Relaxed structures from a DFT study of B on Si's site at the Frank partial of interstitial type in Si (Fd-3m)

They can include metastable forms and reference structures, such as a clean host or a free molecule. Learned potentials proposed many of the starting structures, and made any amorphous part.

The defect in the dipole's cell (BSi623, charge +1), relaxed in r2SCAN:
624
Lattice="20.0514 -20.3168 -0.0005 20.2121 20.3168 -0.0013 0 0 15.3992" pbc="T T T"
Si 25.366 -12.382 0.023
Si 18.65 -9.765 0.02
Si 14.12 -9.172 0.005
Si 20.9 -9.011 0.041
Si 14.139 -6.779 0.043
Si 25.565 6.785 0.041
Si 18.801 9.022 0.039
Si 25.583 9.177 0.002
Si 21.05 9.769 0.017
Si 14.34 12.402 0.021
Si 16.616 12.976 -0.002
Si 25.382 -10.036 0.06
Si 27.671 -9.502 0.102
Si 27.671 -7.115 0.118
Si 20.927 -6.659 0.08
Si 29.941 -6.527 0.129
Si 23.207 -5.967 0.1
Si 16.373 -5.902 0.068
Si 23.252 -3.591 0.139
Si 16.386 -3.521 0.118
Si 11.803 -2.819 0.12
Si 18.665 -2.739 0.128
Si 21.04 2.75 0.128
Si 27.903 2.824 0.119
Si 23.318 3.53 0.116
Si 16.456 3.604 0.14
Si 23.331 5.911 0.066
Si 16.499 5.981 0.1
Si 9.78 6.567 0.132
Si 18.778 6.67 0.079
Si 12.047 7.147 0.119
Si 12.041 9.533 0.102
Si 14.329 10.057 0.058
Si 29.969 -4.121 0.174
Si 25.539 -2.879 0.165
Si 18.715 -0.366 0.191
Si 20.991 0.378 0.191
Si 14.169 2.895 0.168
Si 9.763 4.165 0.178
Si 25.538 -0.459 0.273
Si 14.178 0.473 0.279
Si 11.917 -0.297 0.425
Si 27.804 0.309 0.423
Si 8.297 -1.345 1.47
Si 31.416 1.355 1.476
Si 6.008 -1.136 1.596
B 33.714 -1.1 1.642
Si 33.675 0.89 1.602
Si 35.555 -1.831 1.722
Si 5.958 1.128 1.663
Si 3.848 1.961 1.74
Si 37.802 1.966 1.73
Si 22.078 18.346 1.729
Si 19.929 19.156 1.745
Si 19.741 -19.148 1.752
Si 17.564 -16.008 1.836
Si 6.386 -4.771 1.839
Si 8.505 -3.641 1.838
Si 31.205 3.644 1.836
Si 33.308 4.779 1.837
Si 22.131 16.006 1.832
Si 24.122 -16.055 1.873
Si 19.757 -15.206 1.855
Si 13.085 -13.212 1.87
Si 26.447 -13.242 1.948
Si 19.757 -12.875 1.899
Si 15.266 -12.238 1.888
Si 21.992 -12.141 1.921
Si 15.278 -9.88 1.927
Si 10.812 -9.583 1.891
Si 17.505 -9.021 1.947
Si 10.861 -7.202 1.889
Si 33.337 -4.743 1.893
Si 35.611 -4.17 1.859
Si 6.369 4.746 1.902
Si 28.842 7.206 1.887
Si 22.198 9.029 1.945
Si 28.89 9.586 1.891
Si 24.425 9.886 1.923
Si 17.706 12.158 1.918
Si 24.433 12.243 1.885
Si 19.944 12.881 1.895
Si 26.616 13.219 1.865
Si 13.264 13.252 1.947
Si 19.935 15.212 1.85
Si 28.746 -10.427 2.031
Si 22.015 -9.806 1.962
Si 24.292 -9.174 1.987
Si 31.007 -7.475 2.04
Si 24.316 -6.811 2.022
Si 17.524 -6.659 1.989
Si 26.598 -6.187 2.046
Si 12.982 -6.038 1.971
Si 19.786 -5.882 2.008
Si 12.972 -3.6 2.036
Si 19.819 -3.517 2.049
Si 24.473 2.749 2.048
Si 19.887 3.529 2.049
Si 26.733 3.607 2.032
Si 19.919 5.893 2.007
Si 26.721 6.044 1.97
Si 13.112 6.211 2.048
Si 22.181 6.667 1.987
Si 15.393 6.828 2.022
Si 8.702 7.505 2.042
Si 15.414 9.192 1.986
Si 17.689 9.821 1.961
Si 10.964 10.456 2.03
Si 26.636 -3.782 2.08
Si 28.915 -3.128 2.13
Si 22.107 -2.786 2.067
Si 15.231 -2.739 2.05
Si 22.134 -0.409 2.122
Si 17.574 0.421 2.124
Si 17.599 2.798 2.068
Si 10.796 3.157 2.138
Si 13.075 3.802 2.084
Si 15.307 -0.342 2.177
Si 24.402 0.353 2.17
Si 28.84 -0.696 2.425
Si 10.88 0.716 2.424
Si 32.689 -1.522 3.334
Si 8.827 -0.075 3.333
Si 30.906 0.059 3.323
Si 5.029 -1.927 3.544
Si 34.625 1.881 3.495
Si 2.872 -1.158 3.644
Si 36.775 -1.159 3.6
Si 36.792 1.159 3.648
Si 7.16 1.597 3.581
Si 18.876 18.35 3.65
Si 20.758 -18.342 3.678
Si 2.845 1.157 3.665
Si 34.504 4.18 3.737
Si 20.835 -15.999 3.776
Si 16.456 -15.252 3.761
Si 23.053 -15.256 3.801
Si 16.428 -12.925 3.808
Si 23.085 -12.941 3.843
Si 18.641 -12.108 3.827
Si 11.959 -10.24 3.818
Si 9.712 -6.547 3.803
Si 5.183 -4.217 3.753
Si 9.731 -4.155 3.787
Si 32.297 -3.795 3.785
Si 7.448 3.885 3.823
Si 29.973 4.157 3.781
Si 29.991 6.549 3.801
Si 32.124 7.711 3.796
Si 27.743 10.245 3.816
Si 21.054 12.109 3.824
Si 27.788 12.61 3.795
Si 23.266 12.918 3.806
Si 16.616 12.976 3.832
Si 23.226 15.24 3.763
Si 16.628 15.297 3.773
Si 18.856 16.009 3.766
Si 25.368 -12.38 3.873
Si 25.384 -10.033 3.91
Si 18.651 -9.765 3.869
Si 14.12 -9.172 3.854
Si 20.9 -9.011 3.89
Si 14.139 -6.778 3.893
Si 20.927 -6.658 3.929
Si 23.207 -5.967 3.949
Si 16.373 -5.902 3.918
Si 23.331 5.911 3.916
Si 18.778 6.669 3.929
Si 25.565 6.785 3.891
Si 18.801 9.021 3.888
Si 25.583 9.177 3.852
Si 21.051 9.769 3.867
Si 14.33 10.055 3.91
Si 14.34 12.4 3.871
Si 27.673 -9.498 3.952
Si 27.675 -7.109 3.968
Si 29.947 -6.516 3.978
Si 29.977 -4.105 4.018
Si 23.251 -3.59 3.989
Si 16.387 -3.521 3.968
Si 25.539 -2.879 4.014
Si 11.803 -2.819 3.97
Si 18.665 -2.739 3.978
Si 18.716 -0.366 4.041
Si 20.992 0.377 4.039
Si 21.04 2.75 3.977
Si 27.9 2.826 3.967
Si 14.169 2.895 4.018
Si 23.318 3.53 3.966
Si 16.456 3.604 3.99
Si 9.763 4.165 4.028
Si 16.499 5.98 3.95
Si 9.78 6.567 3.982
Si 12.046 7.147 3.969
Si 12.041 9.533 3.952
Si 25.531 -0.458 4.123
Si 14.178 0.472 4.129
Si 11.917 -0.297 4.275
Si 27.791 0.314 4.27
Si 8.297 -1.345 5.32
Si 31.397 1.336 5.313
Si 6.009 -1.136 5.446
Si 33.718 -1.134 5.412
Si 33.684 1.135 5.437
Si 5.958 1.128 5.512
Si 19.74 -19.149 5.598
Si 35.839 -1.932 5.573
Si 3.848 1.96 5.588
Si 37.806 1.974 5.575
Si 22.059 18.349 5.57
Si 19.901 19.155 5.575
Si 24.122 -16.056 5.722
Si 17.559 -16.001 5.682
Si 19.755 -15.205 5.703
Si 13.087 -13.225 5.713
Si 19.756 -12.873 5.748
Si 15.266 -12.241 5.736
Si 10.812 -9.582 5.741
Si 10.861 -7.201 5.739
Si 6.386 -4.771 5.689
Si 33.336 -4.706 5.723
Si 35.637 -4.237 5.714
Si 8.505 -3.641 5.689
Si 31.193 3.635 5.683
Si 33.313 4.761 5.675
Si 28.843 7.205 5.735
Si 28.89 9.586 5.74
Si 24.433 12.243 5.735
Si 19.942 12.883 5.743
Si 26.616 13.219 5.715
Si 19.933 15.214 5.696
Si 22.128 16.008 5.68
Si 26.448 -13.243 5.797
Si 21.992 -12.141 5.771
Si 15.278 -9.882 5.775
Si 22.015 -9.805 5.812
Si 24.292 -9.175 5.836
Si 17.505 -9.022 5.797
Si 17.524 -6.659 5.838
Si 12.982 -6.038 5.821
Si 6.368 4.745 5.752
Si 26.721 6.044 5.82
Si 22.181 6.667 5.837
Si 22.198 9.029 5.795
Si 15.414 9.191 5.837
Si 17.688 9.824 5.807
Si 24.426 9.886 5.774
Si 17.705 12.163 5.76
Si 13.263 13.277 5.788
Si 28.747 -10.427 5.88
Si 31.009 -7.473 5.887
Si 24.315 -6.811 5.871
Si 26.597 -6.188 5.895
Si 19.786 -5.882 5.857
Si 26.635 -3.782 5.929
Si 12.972 -3.6 5.886
Si 19.819 -3.518 5.899
Si 22.107 -2.786 5.917
Si 15.231 -2.739 5.9
Si 24.473 2.749 5.898
Si 17.599 2.798 5.918
Si 19.887 3.529 5.899
Si 26.733 3.608 5.882
Si 13.075 3.801 5.934
Si 19.919 5.893 5.857
Si 13.112 6.21 5.897
Si 15.393 6.827 5.872
Si 8.702 7.506 5.892
Si 10.965 10.458 5.879
Si 28.915 -3.13 5.978
Si 22.132 -0.409 5.972
Si 15.308 -0.342 6.027
Si 17.575 0.421 5.974
Si 24.399 0.353 6.022
Si 10.795 3.157 5.988
Si 28.819 -0.698 6.271
Si 10.879 0.715 6.275
Si 8.825 -0.075 7.183
Si 30.87 0.086 7.186
Si 5.021 -1.927 7.389
Si 32.544 -1.58 7.376
Si 7.158 1.596 7.432
Si 34.65 1.922 7.39
Si 20.758 -18.344 7.526
Si 2.861 -1.158 7.487
Si 36.83 -1.143 7.505
Si 2.845 1.157 7.514
Si 36.808 1.171 7.497
Si 18.918 18.351 7.522
Si 20.831 -16.001 7.624
Si 23.05 -15.259 7.65
Si 16.465 -15.238 7.614
Si 5.181 -4.216 7.602
Si 9.731 -4.155 7.638
Si 29.971 4.156 7.632
Si 34.508 4.216 7.599
Si 29.991 6.548 7.65
Si 32.128 7.704 7.642
Si 27.788 12.61 7.645
Si 23.225 15.242 7.611
Si 16.646 15.272 7.641
Si 18.864 16.009 7.62
Si 16.432 -12.914 7.658
Si 23.082 -12.944 7.693
Si 25.364 -12.385 7.723
Si 18.645 -12.103 7.677
Si 11.961 -10.244 7.666
Si 18.652 -9.761 7.719
Si 14.12 -9.173 7.703
Si 20.901 -9.009 7.74
Si 14.139 -6.78 7.742
Si 9.712 -6.548 7.654
Si 32.262 -3.867 7.658
Si 7.447 3.884 7.673
Si 25.566 6.785 7.742
Si 18.801 9.023 7.736
Si 25.583 9.177 7.702
Si 21.05 9.77 7.716
Si 27.744 10.244 7.666
Si 21.053 12.11 7.672
Si 14.339 12.409 7.716
Si 23.265 12.92 7.655
Si 16.622 12.958 7.689
Si 25.379 -10.04 7.759
Si 27.666 -9.509 7.802
Si 27.662 -7.123 7.817
Si 20.928 -6.657 7.779
Si 29.93 -6.54 7.828
Si 23.207 -5.966 7.799
Si 16.373 -5.903 7.767
Si 23.251 -3.59 7.838
Si 16.387 -3.521 7.818
Si 11.803 -2.819 7.82
Si 18.665 -2.739 7.828
Si 21.04 2.751 7.828
Si 27.898 2.825 7.819
Si 23.319 3.53 7.817
Si 16.456 3.604 7.84
Si 23.331 5.911 7.766
Si 16.499 5.981 7.801
Si 9.78 6.566 7.832
Si 18.777 6.671 7.777
Si 12.046 7.147 7.819
Si 12.041 9.532 7.801
Si 14.327 10.062 7.757
Si 29.945 -4.139 7.871
Si 25.539 -2.88 7.864
Si 18.716 -0.366 7.891
Si 20.992 0.378 7.891
Si 14.169 2.895 7.868
Si 9.762 4.166 7.878
Si 25.526 -0.459 7.977
Si 14.178 0.472 7.979
Si 11.917 -0.298 8.125
Si 27.786 0.311 8.125
Si 8.288 -1.346 9.169
Si 31.388 1.348 9.179
Si 5.997 -1.136 9.296
Si 33.721 -1.124 9.344
Si 33.673 1.142 9.299
Si 35.835 -1.947 9.432
Si 5.955 1.128 9.363
Si 3.845 1.958 9.44
Si 37.814 1.979 9.429
Si 22.079 18.348 9.429
Si 19.929 19.158 9.445
Si 19.748 -19.146 9.451
Si 17.562 -15.996 9.535
Si 6.384 -4.77 9.538
Si 8.503 -3.641 9.538
Si 31.191 3.646 9.538
Si 33.31 4.773 9.536
Si 19.938 15.213 9.549
Si 22.133 16.007 9.532
Si 24.119 -16.058 9.572
Si 19.758 -15.205 9.555
Si 13.085 -13.216 9.568
Si 26.445 -13.245 9.647
Si 19.757 -12.873 9.598
Si 15.267 -12.238 9.588
Si 21.992 -12.142 9.621
Si 15.278 -9.88 9.626
Si 10.815 -9.588 9.591
Si 17.505 -9.021 9.647
Si 10.862 -7.205 9.588
Si 33.333 -4.726 9.592
Si 35.633 -4.249 9.564
Si 6.365 4.744 9.601
Si 28.845 7.203 9.586
Si 22.197 9.03 9.645
Si 28.891 9.583 9.59
Si 24.425 9.887 9.623
Si 17.709 12.154 9.617
Si 24.431 12.245 9.585
Si 19.944 12.882 9.594
Si 26.614 13.22 9.564
Si 13.26 13.263 9.644
Si 28.744 -10.431 9.73
Si 22.014 -9.806 9.662
Si 24.29 -9.177 9.686
Si 31.005 -7.482 9.738
Si 24.313 -6.813 9.721
Si 17.524 -6.658 9.689
Si 26.594 -6.193 9.746
Si 12.983 -6.04 9.671
Si 19.786 -5.881 9.707
Si 12.972 -3.601 9.735
Si 19.819 -3.517 9.749
Si 15.232 -2.74 9.75
Si 24.473 2.749 9.749
Si 19.887 3.53 9.749
Si 26.733 3.606 9.735
Si 19.918 5.895 9.707
Si 26.722 6.043 9.67
Si 13.111 6.211 9.747
Si 22.181 6.668 9.687
Si 15.392 6.83 9.721
Si 8.7 7.503 9.742
Si 15.413 9.196 9.685
Si 17.69 9.819 9.66
Si 10.962 10.452 9.729
Si 26.631 -3.786 9.781
Si 28.91 -3.14 9.833
Si 22.108 -2.785 9.767
Si 22.133 -0.409 9.824
Si 17.575 0.42 9.823
Si 17.599 2.798 9.768
Si 10.795 3.156 9.837
Si 13.075 3.802 9.783
Si 15.308 -0.342 9.876
Si 24.4 0.353 9.877
Si 28.822 -0.705 10.123
Si 10.878 0.715 10.123
Si 8.825 -0.076 11.03
Si 30.869 0.085 11.049
Si 5.022 -1.927 11.247
Si 34.651 1.924 11.249
Si 32.542 -1.579 11.303
Si 36.808 1.171 11.344
Si 7.158 1.596 11.281
Si 20.758 -18.344 11.383
Si 2.862 -1.159 11.352
Si 36.83 -1.143 11.357
Si 2.845 1.156 11.367
Si 18.917 18.351 11.377
Si 20.831 -16.001 11.477
Si 23.05 -15.26 11.5
Si 16.465 -15.237 11.467
Si 16.432 -12.914 11.51
Si 23.081 -12.945 11.543
Si 18.645 -12.103 11.527
Si 11.962 -10.245 11.519
Si 9.712 -6.548 11.502
Si 5.182 -4.216 11.454
Si 9.731 -4.155 11.486
Si 32.261 -3.87 11.519
Si 7.447 3.884 11.522
Si 29.972 4.156 11.49
Si 34.508 4.217 11.456
Si 29.992 6.548 11.504
Si 32.128 7.704 11.5
Si 27.744 10.244 11.515
Si 21.053 12.11 11.524
Si 27.788 12.61 11.494
Si 23.265 12.92 11.506
Si 16.621 12.958 11.54
Si 23.225 15.242 11.465
Si 16.646 15.272 11.494
Si 18.865 16.009 11.469
Si 25.363 -12.386 11.573
Si 25.378 -10.041 11.609
Si 18.652 -9.761 11.569
Si 14.121 -9.174 11.555
Si 20.901 -9.009 11.59
Si 14.14 -6.78 11.593
Si 20.928 -6.657 11.629
Si 23.207 -5.967 11.65
Si 16.373 -5.903 11.617
Si 23.331 5.911 11.615
Si 16.498 5.981 11.649
Si 18.777 6.671 11.629
Si 25.565 6.785 11.591
Si 18.801 9.024 11.59
Si 25.583 9.178 11.551
Si 21.05 9.77 11.567
Si 14.327 10.061 11.609
Si 14.338 12.408 11.573
Si 27.665 -9.51 11.652
Si 27.661 -7.126 11.667
Si 29.928 -6.544 11.678
Si 29.944 -4.145 11.724
Si 23.252 -3.59 11.689
Si 16.387 -3.521 11.668
Si 25.539 -2.88 11.716
Si 11.803 -2.819 11.67
Si 18.665 -2.739 11.678
Si 18.715 -0.367 11.741
Si 20.991 0.378 11.741
Si 21.04 2.751 11.677
Si 27.901 2.822 11.67
Si 14.169 2.895 11.717
Si 23.318 3.531 11.667
Si 16.456 3.604 11.689
Si 9.762 4.165 11.728
Si 9.78 6.566 11.681
Si 12.046 7.146 11.669
Si 12.041 9.532 11.652
Si 25.534 -0.459 11.83
Si 14.178 0.473 11.828
Si 11.917 -0.298 11.974
Si 27.8 0.305 11.984
Si 8.298 -1.345 13.018
Si 31.397 1.336 13.048
Si 6.009 -1.136 13.145
Si 5.958 1.127 13.213
Si 33.685 1.139 13.162
Si 19.74 -19.148 13.304
Si 35.837 -1.933 13.289
Si 33.714 -1.126 13.274
Si 3.848 1.959 13.29
Si 37.806 1.976 13.283
Si 22.06 18.349 13.288
Si 19.903 19.156 13.313
Si 24.121 -16.056 13.422
Si 17.559 -16 13.388
Si 19.755 -15.205 13.406
Si 13.088 -13.226 13.424
Si 19.756 -12.874 13.449
Si 15.266 -12.241 13.44
Si 10.812 -9.583 13.44
Si 10.861 -7.202 13.438
Si 6.386 -4.771 13.388
Si 35.637 -4.238 13.413
Si 8.505 -3.641 13.387
Si 31.193 3.636 13.393
Si 33.314 4.759 13.398
Si 28.843 7.205 13.437
Si 28.89 9.586 13.44
Si 24.433 12.243 13.435
Si 19.942 12.883 13.445
Si 26.616 13.219 13.414
Si 19.935 15.214 13.402
Si 22.13 16.008 13.384
Si 26.447 -13.244 13.497
Si 21.991 -12.142 13.471
Si 15.278 -9.882 13.477
Si 22.014 -9.806 13.512
Si 24.291 -9.176 13.536
Si 17.505 -9.022 13.497
Si 17.524 -6.659 13.539
Si 12.982 -6.039 13.52
Si 33.336 -4.712 13.456
Si 6.368 4.745 13.451
Si 26.721 6.043 13.519
Si 22.181 6.667 13.536
Si 22.198 9.029 13.494
Si 15.414 9.192 13.535
Si 17.688 9.825 13.513
Si 24.425 9.886 13.473
Si 17.705 12.163 13.474
Si 13.261 13.274 13.499
Si 28.746 -10.429 13.58
Si 31.007 -7.478 13.589
Si 24.314 -6.813 13.572
Si 26.596 -6.191 13.596
Si 19.786 -5.882 13.557
Si 26.634 -3.785 13.631
Si 12.972 -3.6 13.585
Si 19.819 -3.518 13.599
Si 22.107 -2.786 13.617
Si 15.231 -2.739 13.6
Si 24.473 2.749 13.598
Si 17.599 2.798 13.617
Si 19.887 3.529 13.598
Si 26.734 3.606 13.584
Si 13.075 3.802 13.633
Si 19.919 5.893 13.556
Si 13.112 6.211 13.597
Si 15.393 6.828 13.571
Si 8.701 7.505 13.591
Si 10.964 10.455 13.58
Si 28.915 -3.14 13.684
Si 22.132 -0.409 13.673
Si 15.307 -0.342 13.726
Si 17.574 0.421 13.673
Si 24.4 0.353 13.725
Si 10.795 3.157 13.687
Si 28.857 -0.71 13.982
Si 10.88 0.716 13.973
Si 8.827 -0.075 14.881
Si 30.921 0.05 14.921
Si 5.03 -1.928 15.092
Si 7.16 1.596 15.131
Si 34.621 1.879 15.149
Si 20.758 -18.343 15.23
Si 2.872 -1.158 15.195
Si 2.845 1.157 15.216
Si 36.794 1.16 15.192
Si 18.878 18.351 15.248
Si 20.834 -15.999 15.325
Si 16.455 -15.253 15.321
Si 23.053 -15.257 15.35
Si 5.183 -4.217 15.303
Si 9.731 -4.155 15.337
Si 32.688 -1.529 15.343
Si 36.779 -1.156 15.254
Si 29.971 4.158 15.339
Si 34.501 4.181 15.32
Si 32.125 7.709 15.346
Si 27.788 12.61 15.344
Si 23.226 15.24 15.313
Si 18.859 16.009 15.322
Si 16.427 -12.926 15.36
Si 23.084 -12.942 15.393
Si 18.641 -12.108 15.377
Si 11.96 -10.241 15.367
Si 9.712 -6.547 15.352
Si 32.29 -3.825 15.385
Si 7.448 3.885 15.372
Si 29.99 6.549 15.353
Si 27.744 10.244 15.365
Si 21.054 12.109 15.373
Si 23.266 12.918 15.355
Si 16.633 15.297 15.358
